Relaxed structures from a DFT study of a neutral N atom on Si's site in Cl-covered Si(001)-2×1

They can include metastable forms and reference structures, such as a clean host or a free molecule. Learned potentials proposed many of the starting structures, and made any amorphous part.

A slab (Cl16H32NSi223, net moment 1 μB), relaxed in r2SCAN+rVV10 with the first 64 atoms held:
272
Lattice="15.3748 0 0 0 15.3748 0 0 0 32.5" pbc="T T F"
H 1.133 1.922 6
H 2.711 1.922 6
H 4.977 1.922 6
H 6.554 1.922 6
H 8.82 1.922 6
H 10.398 1.922 6
H 12.664 1.922 6
H 14.242 1.922 6
H 1.133 5.766 6
H 2.711 5.766 6
H 4.977 5.766 6
H 6.554 5.766 6
H 8.82 5.766 6
H 10.398 5.766 6
H 12.664 5.766 6
H 14.242 5.766 6
H 1.133 9.609 6
H 2.711 9.609 6
H 4.977 9.609 6
H 6.554 9.609 6
H 8.82 9.609 6
H 10.398 9.609 6
H 12.664 9.609 6
H 14.242 9.609 6
H 1.133 13.453 6
H 2.711 13.453 6
H 4.977 13.453 6
H 6.554 13.453 6
H 8.82 13.453 6
H 10.398 13.453 6
H 12.664 13.453 6
H 14.242 13.453 6
Si 0 1.922 6.968
Si 3.844 1.922 6.968
Si 7.687 1.922 6.968
Si 11.531 1.922 6.968
Si 0 5.766 6.968
Si 3.844 5.766 6.968
Si 7.687 5.766 6.968
Si 11.531 5.766 6.968
Si 0 9.609 6.968
Si 3.844 9.609 6.968
Si 7.687 9.609 6.968
Si 11.531 9.609 6.968
Si 0 13.453 6.968
Si 3.844 13.453 6.968
Si 7.687 13.453 6.968
Si 11.531 13.453 6.968
Si 0 0 8.327
Si 3.844 0 8.327
Si 7.687 0 8.327
Si 11.531 0 8.327
Si 0 3.844 8.327
Si 3.844 3.844 8.327
Si 7.687 3.844 8.327
Si 11.531 3.844 8.327
Si 0 7.687 8.327
Si 3.844 7.687 8.327
Si 7.687 7.687 8.327
Si 11.531 7.687 8.327
Si 0 11.531 8.327
Si 3.844 11.531 8.327
Si 7.687 11.531 8.327
Si 11.531 11.531 8.327
Si 5.764 -0.001 9.686
Si 13.455 -0.001 9.686
Si 1.922 3.847 9.683
Si 5.765 3.845 9.686
Si 9.609 3.844 9.68
Si 13.453 3.845 9.686
Si 1.922 7.69 9.684
Si 5.765 7.689 9.686
Si 9.609 7.688 9.68
Si 13.453 7.689 9.686
Si 1.922 11.529 9.682
Si 5.765 11.53 9.685
Si 9.609 11.53 9.679
Si 13.453 11.53 9.686
Si 1.922 15.369 9.692
Si 9.609 15.373 9.681
Si 1.922 1.926 11.04
Si 5.762 1.922 11.043
Si 9.609 1.922 11.033
Si 13.456 1.922 11.043
Si 1.922 5.77 11.042
Si 5.765 5.768 11.046
Si 9.609 5.767 11.034
Si 13.454 5.768 11.046
Si 1.922 9.611 11.042
Si 5.766 9.61 11.047
Si 9.609 9.61 11.035
Si 13.453 9.61 11.047
Si 9.609 13.449 11.038
Si 5.763 13.451 11.046
Si 13.455 13.451 11.046
Si 1.922 13.439 11.053
Si 0.005 1.928 12.403
Si 3.839 1.929 12.403
Si 7.69 1.92 12.392
Si 11.528 1.921 12.392
Si 0.003 5.773 12.405
Si 3.841 5.773 12.405
Si 7.693 5.768 12.396
Si 11.525 5.769 12.396
Si 0.003 9.611 12.404
Si 3.841 9.612 12.404
Si 7.694 9.609 12.398
Si 11.524 9.61 12.398
Si 3.845 13.438 12.415
Si 7.69 13.449 12.397
Si 11.528 13.449 12.397
Si 15.373 13.437 12.415
Si 11.523 -0.001 13.749
Si 7.693 3.842 13.747
Si 11.526 3.843 13.747
Si 7.695 15.373 13.749
Si 0.011 -0.001 13.751
Si 3.833 -0.001 13.751
Si 0.005 3.854 13.765
Si 3.839 3.855 13.765
Si 0.004 7.695 13.767
Si 3.84 7.696 13.767
Si 7.699 7.689 13.756
Si 11.519 7.69 13.756
Si 3.854 11.514 13.788
Si 7.695 11.528 13.759
Si 11.524 11.529 13.759
Si 15.365 11.513 13.788
Si 1.922 0.004 15.13
Si 9.609 3.832 15.111
Si 1.922 3.858 15.139
Si 5.775 3.857 15.103
Si 13.443 3.857 15.103
Si 1.922 7.699 15.136
Si 5.776 7.696 15.106
Si 9.609 7.687 15.135
Si 13.442 7.696 15.106
Si 1.922 11.53 15.142
Si 5.795 11.499 15.141
Si 9.609 11.539 15.127
Si 13.424 11.499 15.141
Si 5.763 15.372 15.083
Si 9.609 15.372 15.123
Si 13.456 15.372 15.083
Si 5.761 1.921 16.429
Si 13.458 1.921 16.429
Si 5.768 13.455 16.44
Si 13.451 13.455 16.44
Si 1.922 1.929 16.493
Si 9.609 1.917 16.485
Si 9.609 5.745 16.474
Si 1.922 5.784 16.507
Si 5.781 5.786 16.46
Si 13.438 5.786 16.46
Si 1.922 9.613 16.511
Si 5.825 9.569 16.523
Si 9.609 9.622 16.49
Si 13.394 9.569 16.523
Si 1.922 13.458 16.497
Si 9.609 13.457 16.495
Si 3.873 1.931 17.819
Si 7.652 1.911 17.805
Si 11.567 1.911 17.805
Si 15.345 1.932 17.819
Si 3.881 5.787 17.83
Si 7.69 5.776 17.837
Si 11.529 5.776 17.837
Si 15.338 5.787 17.83
Si 3.884 9.616 17.838
Si 15.335 9.616 17.837
Si 3.874 13.461 17.824
Si 7.657 13.455 17.822
Si 11.562 13.455 17.822
Si 15.344 13.461 17.824
Si 7.755 9.554 17.931
Si 11.463 9.554 17.931
Si 7.64 3.833 19.15
Si 11.578 3.833 19.15
Si 3.887 0.011 19.177
Si 7.641 0.006 19.176
Si 11.578 0.006 19.177
Si 15.332 0.011 19.177
Si 3.886 3.857 19.173
Si 15.332 3.857 19.173
Si 3.949 7.704 19.192
Si 15.269 7.704 19.192
Si 3.893 11.545 19.188
Si 7.654 11.544 19.191
Si 11.565 11.544 19.191
Si 15.325 11.545 19.187
Si 7.992 7.601 19.317
Si 11.226 7.601 19.317
N 9.609 7.304 20.147
Si 1.922 0.011 20.443
Si 9.609 0.073 20.431
Si 1.922 3.857 20.443
Si 9.609 3.907 20.396
Si 1.922 7.696 20.442
Si 1.922 11.543 20.446
Si 9.609 11.642 20.451
Si 5.762 0.017 20.622
Si 13.457 0.017 20.622
Si 5.767 3.866 20.606
Si 13.451 3.867 20.606
Si 5.91 7.709 20.613
Si 13.308 7.709 20.613
Si 5.772 11.555 20.633
Si 13.447 11.555 20.633
Si 9.609 6.013 21.43
Si 9.609 2.001 21.743
Si 1.922 1.934 21.768
Si 1.922 5.778 21.773
Si 1.922 9.617 21.768
Si 9.609 9.801 21.822
Si 1.922 13.466 21.771
Si 9.609 13.551 21.792
Si 5.756 1.948 21.997
Si 13.463 1.948 21.997
Si 5.757 5.8 21.985
Si 13.461 5.801 21.985
Si 5.78 9.629 22.012
Si 13.439 9.629 22.012
Si 5.771 13.48 22.026
Si 13.448 13.481 22.026
Si 7.847 5.909 23.048
Si 11.371 5.909 23.049
Si 7.777 1.98 23.215
Si 11.442 1.98 23.216
Si 0.09 9.618 23.247
Si 3.754 9.618 23.247
Si 0.096 1.939 23.255
Si 3.748 1.939 23.255
Si 0.089 5.786 23.256
Si 3.755 5.786 23.256
Si 7.776 9.696 23.264
Si 11.442 9.696 23.264
Si 0.096 13.469 23.259
Si 3.748 13.469 23.259
Si 7.785 13.52 23.276
Si 11.434 13.52 23.276
Si 8.415 3.967 24.286
Si 10.803 3.967 24.287
Si 8.406 7.752 24.407
Si 10.812 7.753 24.407
Si 0.713 0.017 24.472
Si 3.131 0.017 24.472
Si 8.401 0.087 24.471
Si 10.818 0.087 24.471
Si 0.712 3.863 24.467
Si 3.132 3.863 24.467
Si 0.713 7.704 24.469
Si 3.131 7.704 24.469
Si 0.712 11.54 24.462
Si 3.132 11.54 24.462
Si 8.403 11.6 24.498
Si 10.815 11.6 24.498
Cl 7.662 4.113 26.199
Cl 11.556 4.113 26.199
Cl 7.671 7.706 26.327
Cl 11.548 7.707 26.327
Cl 0.007 0.014 26.405
Cl 3.837 0.014 26.405
Cl 7.695 0.136 26.404
Cl 11.524 0.135 26.404
Cl 0.017 3.855 26.404
Cl 3.826 3.855 26.404
Cl 0.014 7.702 26.405
Cl 3.83 7.702 26.405
Cl 0.011 11.534 26.397
Cl 3.834 11.535 26.397
Cl 7.691 11.633 26.434
Cl 11.528 11.633 26.434

A slab (Cl16H32NSi223, net moment 1 μB), relaxed in r2SCAN+rVV10 with the first 64 atoms held:
272
Lattice="15.3748 0 0 0 15.3748 0 0 0 32.5" pbc="T T F"
H 1.133 1.922 6
H 2.711 1.922 6
H 4.977 1.922 6
H 6.554 1.922 6
H 8.82 1.922 6
H 10.398 1.922 6
H 12.664 1.922 6
H 14.242 1.922 6
H 1.133 5.766 6
H 2.711 5.766 6
H 4.977 5.766 6
H 6.554 5.766 6
H 8.82 5.766 6
H 10.398 5.766 6
H 12.664 5.766 6
H 14.242 5.766 6
H 1.133 9.609 6
H 2.711 9.609 6
H 4.977 9.609 6
H 6.554 9.609 6
H 8.82 9.609 6
H 10.398 9.609 6
H 12.664 9.609 6
H 14.242 9.609 6
H 1.133 13.453 6
H 2.711 13.453 6
H 4.977 13.453 6
H 6.554 13.453 6
H 8.82 13.453 6
H 10.398 13.453 6
H 12.664 13.453 6
H 14.242 13.453 6
Si 0 1.922 6.968
Si 3.844 1.922 6.968
Si 7.687 1.922 6.968
Si 11.531 1.922 6.968
Si 0 5.766 6.968
Si 3.844 5.766 6.968
Si 7.687 5.766 6.968
Si 11.531 5.766 6.968
Si 0 9.609 6.968
Si 3.844 9.609 6.968
Si 7.687 9.609 6.968
Si 11.531 9.609 6.968
Si 0 13.453 6.968
Si 3.844 13.453 6.968
Si 7.687 13.453 6.968
Si 11.531 13.453 6.968
Si 0 0 8.327
Si 3.844 0 8.327
Si 7.687 0 8.327
Si 11.531 0 8.327
Si 0 3.844 8.327
Si 3.844 3.844 8.327
Si 7.687 3.844 8.327
Si 11.531 3.844 8.327
Si 0 7.687 8.327
Si 3.844 7.687 8.327
Si 7.687 7.687 8.327
Si 11.531 7.687 8.327
Si 0 11.531 8.327
Si 3.844 11.531 8.327
Si 7.687 11.531 8.327
Si 11.531 11.531 8.327
Si 1.926 0.009 9.686
Si 5.765 0.002 9.685
Si 9.61 0.002 9.679
Si 13.449 0.007 9.691
Si 1.924 3.845 9.682
Si 5.766 3.845 9.685
Si 9.609 3.845 9.679
Si 13.451 3.845 9.687
Si 1.924 7.686 9.682
Si 5.766 7.686 9.685
Si 9.609 7.686 9.678
Si 13.451 7.686 9.687
Si 1.926 11.522 9.686
Si 5.765 11.529 9.685
Si 9.61 11.529 9.679
Si 13.449 11.524 9.691
Si 5.766 1.925 11.045
Si 9.609 1.925 11.034
Si 1.927 5.766 11.039
Si 5.769 5.766 11.045
Si 9.607 5.766 11.033
Si 13.448 5.766 11.048
Si 5.766 9.606 11.045
Si 9.609 9.606 11.034
Si 1.921 13.453 11.029
Si 5.764 13.453 11.039
Si 9.609 13.453 11.028
Si 13.451 13.453 11.041
Si 1.935 1.935 11.051
Si 13.441 1.933 11.059
Si 1.935 9.596 11.051
Si 13.441 9.598 11.059
Si 0.006 1.928 12.396
Si 3.859 1.948 12.425
Si 7.693 1.923 12.393
Si 11.506 1.943 12.42
Si 0.006 5.765 12.391
Si 3.846 5.766 12.403
Si 7.695 5.765 12.398
Si 11.516 5.766 12.402
Si 0.006 9.603 12.396
Si 3.859 9.584 12.425
Si 7.693 9.608 12.393
Si 11.506 9.588 12.42
Si 0.005 13.453 12.39
Si 3.837 13.453 12.389
Si 7.694 13.453 12.386
Si 11.522 13.453 12.39
Si 0.008 0.001 13.745
Si 3.835 0.002 13.746
Si 11.516 0.002 13.747
Si 0.008 11.529 13.745
Si 3.835 11.53 13.746
Si 7.697 11.532 13.742
Si 11.516 11.53 13.747
Si 7.697 15.373 13.742
Si 0.009 3.85 13.752
Si 7.698 3.841 13.753
Si 3.875 3.881 13.802
Si 11.486 3.875 13.794
Si 0.009 7.681 13.752
Si 3.875 7.651 13.802
Si 7.698 7.689 13.753
Si 11.486 7.656 13.794
Si 1.921 0.002 15.119
Si 5.766 -0.001 15.075
Si 9.605 0 15.121
Si 13.449 0.002 15.079
Si 1.928 3.85 15.126
Si 13.445 3.85 15.085
Si 1.928 7.681 15.125
Si 13.445 7.681 15.085
Si 1.921 11.529 15.119
Si 5.767 11.532 15.075
Si 9.605 11.531 15.121
Si 13.45 11.529 15.079
Si 5.828 3.899 15.163
Si 9.554 3.891 15.193
Si 5.828 7.632 15.163
Si 9.554 7.64 15.193
Si 5.77 1.923 16.416
Si 13.447 1.924 16.425
Si 13.405 5.766 16.433
Si 5.77 9.608 16.416
Si 13.447 9.607 16.425
Si 5.763 13.453 16.42
Si 13.449 13.453 16.423
Si 1.922 1.924 16.483
Si 9.601 1.925 16.481
Si 1.96 5.766 16.487
Si 1.922 9.607 16.482
Si 9.601 9.606 16.48
Si 1.919 13.453 16.48
Si 9.605 13.453 16.483
Si 6.029 5.765 16.634
Si 9.357 5.766 16.659
Si 3.877 1.929 17.802
Si 11.556 1.929 17.809
Si 15.341 1.925 17.806
Si 7.652 2.019 17.795
Si 3.961 5.765 17.808
N 7.65 5.766 17.802
Si 11.468 5.765 17.808
Si 15.339 5.766 17.801
Si 7.652 9.513 17.796
Si 3.877 9.602 17.802
Si 11.555 9.602 17.809
Si 15.341 9.607 17.806
Si 3.872 13.453 17.803
Si 7.651 13.453 17.802
Si 11.559 13.453 17.808
Si 15.341 13.453 17.805
Si 7.641 4.112 18.953
Si 7.642 7.42 18.953
Si 7.637 0.046 19.14
Si 7.637 11.485 19.141
Si 3.887 0.004 19.154
Si 11.574 0.003 19.16
Si 15.327 0.001 19.158
Si 15.325 3.849 19.157
Si 3.883 3.853 19.157
Si 11.573 3.854 19.164
Si 3.883 7.678 19.157
Si 11.573 7.677 19.164
Si 15.326 7.682 19.157
Si 3.886 11.527 19.154
Si 11.574 11.527 19.16
Si 15.327 11.53 19.158
Si 9.554 3.908 20.332
Si 9.554 7.623 20.332
Si 1.92 0.003 20.418
Si 9.596 0.008 20.404
Si 1.916 3.849 20.418
Si 1.916 7.682 20.418
Si 1.92 11.528 20.418
Si 9.596 11.522 20.404
Si 5.814 3.909 20.511
Si 5.814 7.623 20.511
Si 5.77 0.01 20.587
Si 13.453 0.001 20.606
Si 13.454 3.85 20.605
Si 13.454 7.681 20.605
Si 5.77 11.521 20.587
Si 13.453 11.53 20.606
Si 1.914 1.928 21.739
Si 9.557 1.966 21.674
Si 1.914 5.766 21.749
Si 9.606 5.765 21.735
Si 1.914 9.603 21.74
Si 9.557 9.565 21.674
Si 1.923 13.453 21.738
Si 9.595 13.453 21.725
Si 5.792 1.965 21.924
Si 5.792 9.566 21.923
Si 13.45 1.927 21.989
Si 5.76 5.766 21.974
Si 13.456 5.766 22.002
Si 13.45 9.604 21.989
Si 5.77 13.453 21.969
Si 13.46 13.453 21.996
Si 0.093 1.925 23.238
Si 3.768 1.946 23.187
Si 7.773 1.936 23.206
Si 11.398 1.948 23.168
Si 0.097 5.766 23.246
Si 3.748 5.766 23.223
Si 7.775 5.766 23.217
Si 11.429 5.766 23.223
Si 0.093 9.606 23.239
Si 3.769 9.585 23.187
Si 7.773 9.595 23.206
Si 11.398 9.583 23.169
Si 0.109 13.453 23.241
Si 3.759 13.453 23.21
Si 7.774 13.453 23.218
Si 11.427 13.453 23.207
Si 0.742 0.007 24.441
Si 3.165 0.015 24.41
Si 8.39 0.008 24.415
Si 10.802 0.015 24.39
Si 3.141 3.842 24.434
Si 8.391 3.848 24.434
Si 10.805 3.845 24.428
Si 3.14 7.689 24.434
Si 8.392 7.683 24.434
Si 10.805 7.686 24.428
Si 0.742 11.525 24.442
Si 3.165 11.516 24.41
Si 8.39 11.523 24.415
Si 10.802 11.516 24.39
Si 0.723 3.843 24.452
Si 0.723 7.689 24.453
Cl 3.883 0.018 26.339
Cl 11.543 0.05 26.311
Cl 3.884 11.513 26.339
Cl 11.543 11.482 26.312
Cl 0.072 0.002 26.388
Cl 7.705 0.021 26.356
Cl 0.033 3.841 26.392
Cl 3.858 3.836 26.364
Cl 7.687 3.844 26.368
Cl 11.531 3.832 26.353
Cl 0.032 7.69 26.392
Cl 3.857 7.695 26.364
Cl 7.687 7.687 26.368
Cl 11.532 7.699 26.353
Cl 0.072 11.529 26.389
Cl 7.705 11.51 26.356

A slab (Cl16H32NSi223, net moment 1 μB), relaxed in r2SCAN+rVV10 with the first 64 atoms held:
272
Lattice="15.3748 0 0 0 15.3748 0 0 0 32.5" pbc="T T F"
H 1.133 1.922 6
H 2.711 1.922 6
H 4.977 1.922 6
H 6.554 1.922 6
H 8.82 1.922 6
H 10.398 1.922 6
H 12.664 1.922 6
H 14.242 1.922 6
H 1.133 5.766 6
H 2.711 5.766 6
H 4.977 5.766 6
H 6.554 5.766 6
H 8.82 5.766 6
H 10.398 5.766 6
H 12.664 5.766 6
H 14.242 5.766 6
H 1.133 9.609 6
H 2.711 9.609 6
H 4.977 9.609 6
H 6.554 9.609 6
H 8.82 9.609 6
H 10.398 9.609 6
H 12.664 9.609 6
H 14.242 9.609 6
H 1.133 13.453 6
H 2.711 13.453 6
H 4.977 13.453 6
H 6.554 13.453 6
H 8.82 13.453 6
H 10.398 13.453 6
H 12.664 13.453 6
H 14.242 13.453 6
Si 0 1.922 6.968
Si 3.844 1.922 6.968
Si 7.687 1.922 6.968
Si 11.531 1.922 6.968
Si 0 5.766 6.968
Si 3.844 5.766 6.968
Si 7.687 5.766 6.968
Si 11.531 5.766 6.968
Si 0 9.609 6.968
Si 3.844 9.609 6.968
Si 7.687 9.609 6.968
Si 11.531 9.609 6.968
Si 0 13.453 6.968
Si 3.844 13.453 6.968
Si 7.687 13.453 6.968
Si 11.531 13.453 6.968
Si 0 0 8.327
Si 3.844 0 8.327
Si 7.687 0 8.327
Si 11.531 0 8.327
Si 0 3.844 8.327
Si 3.844 3.844 8.327
Si 7.687 3.844 8.327
Si 11.531 3.844 8.327
Si 0 7.687 8.327
Si 3.844 7.687 8.327
Si 7.687 7.687 8.327
Si 11.531 7.687 8.327
Si 0 11.531 8.327
Si 3.844 11.531 8.327
Si 7.687 11.531 8.327
Si 11.531 11.531 8.327
Si 1.923 0.006 9.683
Si 13.452 0.004 9.688
Si 5.765 3.846 9.684
Si 9.61 3.846 9.678
Si 13.451 3.85 9.689
Si 1.924 3.85 9.683
Si 1.923 7.689 9.683
Si 5.766 7.688 9.685
Si 9.609 7.688 9.679
Si 13.452 7.689 9.688
Si 1.926 11.519 9.69
Si 5.764 11.528 9.685
Si 9.611 11.528 9.679
Si 13.449 11.52 9.695
Si 5.764 15.373 9.682
Si 9.611 15.373 9.676
Si 1.925 1.933 11.042
Si 5.761 1.921 11.036
Si 9.613 1.921 11.025
Si 1.927 5.774 11.042
Si 5.768 5.768 11.045
Si 9.607 5.767 11.033
Si 5.764 9.607 11.047
Si 9.61 9.607 11.037
Si 1.92 13.452 11.029
Si 5.764 13.452 11.04
Si 9.61 13.451 11.028
Si 13.454 13.451 11.041
Si 13.452 1.931 11.05
Si 13.449 5.773 11.052
Si 1.938 9.594 11.062
Si 13.437 9.595 11.071
Si 0.007 1.939 12.403
Si 3.846 1.935 12.405
Si 7.693 1.91 12.373
Si 11.519 1.931 12.4
Si 0.006 5.777 12.398
Si 3.847 5.774 12.407
Si 7.694 5.764 12.396
Si 11.515 5.773 12.405
Si 0.006 9.609 12.405
Si 3.866 9.579 12.441
Si 7.693 9.613 12.392
Si 11.497 9.58 12.437
Si 11.525 13.449 12.389
Si 0.006 13.46 12.393
Si 3.834 13.45 12.388
Si 7.693 13.45 12.387
Si 0.009 0.011 13.748
Si 3.829 0 13.741
Si 11.524 -0.001 13.74
Si 7.697 3.824 13.727
Si 7.698 7.695 13.747
Si 7.696 11.534 13.748
Si 7.697 15.371 13.739
Si 0.011 3.866 13.764
Si 3.849 3.864 13.768
Si 11.513 3.858 13.761
Si 3.895 7.648 13.832
Si 0.009 7.691 13.766
Si 11.465 7.65 13.826
Si 0.008 11.539 13.753
Si 3.835 11.533 13.752
Si 11.515 11.531 13.754
Si 1.921 0.017 15.123
Si 13.451 0.017 15.082
Si 9.585 3.839 15.125
Si 1.933 3.87 15.134
Si 5.796 3.853 15.097
Si 13.444 3.87 15.092
Si 1.935 7.699 15.138
Si 13.439 7.697 15.097
Si 1.922 11.545 15.128
Si 5.766 11.529 15.084
Si 9.603 11.527 15.129
Si 13.449 11.545 15.086
Si 5.761 15.364 15.067
Si 9.613 15.362 15.11
Si 5.864 7.618 15.198
Si 9.515 7.624 15.229
Si 5.765 1.912 16.404
Si 13.449 1.943 16.428
Si 13.38 5.788 16.449
Si 5.776 9.615 16.441
Si 13.445 9.628 16.437
Si 5.763 13.457 16.427
Si 13.45 13.472 16.43
Si 1.924 1.942 16.486
Si 9.608 1.909 16.464
Si 1.993 5.79 16.504
Si 1.925 9.628 16.496
Si 9.592 9.612 16.506
Si 1.92 13.472 16.488
Si 9.606 13.456 16.488
Si 6.106 5.662 16.583
Si 9.283 5.654 16.61
N 7.684 5.337 17.474
Si 3.881 1.951 17.803
Si 7.655 1.975 17.777
Si 11.553 1.952 17.806
Si 15.343 1.951 17.81
Si 4.028 5.792 17.819
Si 11.409 5.784 17.816
Si 15.342 5.798 17.808
Si 3.88 9.635 17.82
Si 11.552 9.635 17.822
Si 15.341 9.637 17.817
Si 7.65 9.687 17.834
Si 3.873 13.48 17.813
Si 7.652 13.512 17.809
Si 11.558 13.48 17.815
Si 15.341 13.479 17.814
Si 7.665 4.093 18.824
Si 3.887 0.035 19.163
Si 11.571 0.035 19.164
Si 15.327 0.031 19.166
Si 7.636 0.067 19.156
Si 3.887 3.882 19.157
Si 11.577 3.88 19.166
Si 15.329 3.881 19.159
Si 3.906 7.718 19.178
Si 11.55 7.713 19.172
Si 15.326 7.718 19.173
Si 3.889 11.563 19.173
Si 7.638 11.608 19.185
Si 11.575 11.564 19.177
Si 15.328 11.561 19.174
Si 7.62 7.862 19.264
Si 9.54 3.982 20.295
Si 1.919 0.038 20.427
Si 9.597 0.065 20.417
Si 1.919 3.89 20.42
Si 1.925 7.722 20.427
Si 1.921 11.566 20.434
Si 9.608 11.596 20.44
Si 5.842 3.988 20.464
Si 9.602 7.766 20.453
Si 13.449 0.044 20.609
Si 5.766 0.064 20.602
Si 13.457 3.892 20.605
Si 13.441 7.723 20.611
Si 5.761 11.594 20.625
Si 13.453 11.573 20.624
Si 5.749 7.782 20.655
Si 1.91 1.97 21.739
Si 9.543 2.045 21.657
Si 9.593 5.826 21.734
Si 1.917 5.806 21.754
Si 1.927 9.646 21.761
Si 9.606 9.688 21.783
Si 1.921 13.492 21.755
Si 9.604 13.525 21.757
Si 5.802 2.046 21.902
Si 13.446 1.975 21.989
Si 5.769 5.827 21.977
Si 13.451 5.808 22.005
Si 13.448 9.65 22.01
Si 5.755 9.696 22.045
Si 5.762 13.521 22.006
Si 13.454 13.505 22.008
Si 0.089 1.977 23.239
Si 3.775 2.013 23.172
Si 7.771 2.002 23.201
Si 11.386 2.021 23.152
Si 0.095 5.813 23.247
Si 3.753 5.818 23.227
Si 7.776 5.827 23.231
Si 11.421 5.823 23.221
Si 0.098 9.654 23.246
Si 0.1 13.51 23.248
Si 3.747 13.508 23.243
Si 7.778 13.512 23.245
Si 11.433 13.521 23.24
Si 3.737 9.678 23.271
Si 7.78 9.679 23.269
Si 11.439 9.681 23.266
Si 0.743 0.066 24.445
Si 3.167 0.088 24.41
Si 8.388 0.08 24.419
Si 10.8 0.098 24.392
Si 3.139 3.897 24.434
Si 8.391 3.907 24.44
Si 10.803 3.908 24.431
Si 10.812 7.743 24.448
Si 0.722 3.892 24.454
Si 0.718 7.733 24.461
Si 3.136 7.735 24.457
Si 8.396 7.743 24.456
Si 0.699 11.585 24.462
Si 3.113 11.601 24.478
Si 8.403 11.602 24.476
Si 10.82 11.609 24.475
Cl 3.886 0.098 26.339
Cl 11.547 0.165 26.31
Cl 0.079 0.054 26.394
Cl 7.707 0.11 26.361
Cl 0.032 3.886 26.393
Cl 3.857 3.875 26.363
Cl 7.685 3.894 26.373
Cl 11.541 3.885 26.352
Cl 0.016 7.728 26.396
Cl 3.843 7.712 26.39
Cl 7.699 7.724 26.393
Cl 11.524 7.714 26.38
Cl 3.815 11.602 26.412
Cl 7.694 11.616 26.409
Cl 11.521 11.633 26.41
Cl 15.349 11.573 26.388
